Relaxed structures: R-3c LaCuO3(01-12) on Cmcm YGe3(010)

1 cell of LaCuO3(01-12) on 2 of YGe3(010), with [2-1-10] along [101]; the film is strained by +4.2% and +1.0% in the plane and −1.8% along its normal. The learned potential PET-MAD placed the film on the substrate, for up to three pairs of terminations. DFT then relaxed up to 6 Å on each side of the interface, with the rest of the substrate held and the rest of the film rigid, and the same atoms of each slab alone.

The interface (6 Cu, 24 Ge, 6 La, 18 O and 8 Y atoms), relaxed in r2SCAN+rVV10:
62
Lattice="3.8862 3.9983 0 -3.8862 3.9983 0 0 0 44.8" pbc="T T F"
Ge 0.968 1.999 7.173
Ge -0.97 3.998 7.203
Ge 2.916 3.998 7.203
Ge 0.968 5.997 7.173
Ge 0.975 2.006 9.659
Ge -0.981 3.996 9.706
Ge 2.905 3.996 9.706
Ge 0.975 6.005 9.659
Y -0.972 1.999 11.968
Y -0.972 5.997 11.968
Ge -2.915 3.998 12.931
Ge 0.972 3.998 12.931
Ge -0.972 3.998 14.528
Ge 2.915 3.998 14.528
Y 0.972 1.999 15.492
Y 0.972 5.997 15.492
Ge -2.915 3.998 17.734
Ge 0.972 3.998 17.734
Ge -0.972 1.999 17.78
Ge -0.972 5.997 17.78
Ge -0.972 1.999 20.248
Ge -2.915 3.998 20.203
Ge 0.972 3.998 20.203
Ge -0.972 5.997 20.248
Y -0.97 3.999 22.485
Y 2.916 3.999 22.48
Ge 0.974 5.998 23.444
Ge 0.974 2 23.47
Ge -0.979 1.989 24.954
Ge -0.961 6.014 24.953
Y -2.933 3.978 26.478
Y 0.986 4.032 26.482
O 0.98 2.004 27.489
O -0.971 3.997 27.632
O 0.99 6.009 27.722
Cu -0.939 1.996 27.842
O 2.913 3.984 27.802
Cu -0.971 5.976 27.843
O -0.739 2.263 29.892
O -1.25 5.799 29.886
La -2.668 3.836 30.042
La 1.139 3.752 30.052
O 3.263 3.915 31.636
O 1.061 5.649 31.577
Cu -0.933 1.958 31.853
Cu -0.908 5.97 31.853
O -1.185 4.026 32.023
O 0.974 2.252 32.073
La -2.934 4.03 33.684
La 0.964 4.052 33.672
O -1.24 1.819 33.807
O -0.674 6.212 33.819
O 0.982 1.942 35.478
O -0.881 4.012 35.548
Cu -1.001 2.021 35.702
Cu -0.95 6.051 35.707
O 2.801 4.046 35.878
O 0.968 6.145 36.005
La 0.827 3.967 37.282
La -2.913 4.246 37.295
O -0.614 2.156 37.714
O -1.202 5.791 37.687

The strained slab of R-3c LaCuO3(01-12) alone (6 Cu, 6 La and 18 O atoms), relaxed in r2SCAN+rVV10:
30
Lattice="3.8862 3.9983 0 -3.8862 3.9983 0 0 0 23.04" pbc="T T F"
Cu -0.913 1.973 6.722
Cu -0.922 5.96 6.723
O 1.028 1.951 6.819
O -0.907 3.964 6.868
O 2.962 3.972 6.926
O 1.022 5.97 6.968
La 1.022 3.949 8.406
La -2.855 3.981 8.401
O -0.748 2.071 8.708
O -1.104 5.891 8.707
O 1.016 5.847 10.362
Cu -0.934 1.97 10.53
O 3.064 3.978 10.461
Cu -0.918 5.989 10.532
O -1.014 3.985 10.719
O 1.016 2.066 10.812
La -2.895 4 12.29
La 1.003 4.022 12.278
O -1.202 1.788 12.413
O -0.635 6.182 12.425
O 1.02 1.911 14.084
O -0.842 3.982 14.154
Cu -0.962 1.991 14.308
Cu -0.911 6.021 14.313
O 2.839 4.016 14.484
O 1.007 6.115 14.611
La 0.866 3.937 15.888
La -2.875 4.216 15.902
O -0.575 2.126 16.32
O -1.163 5.761 16.293
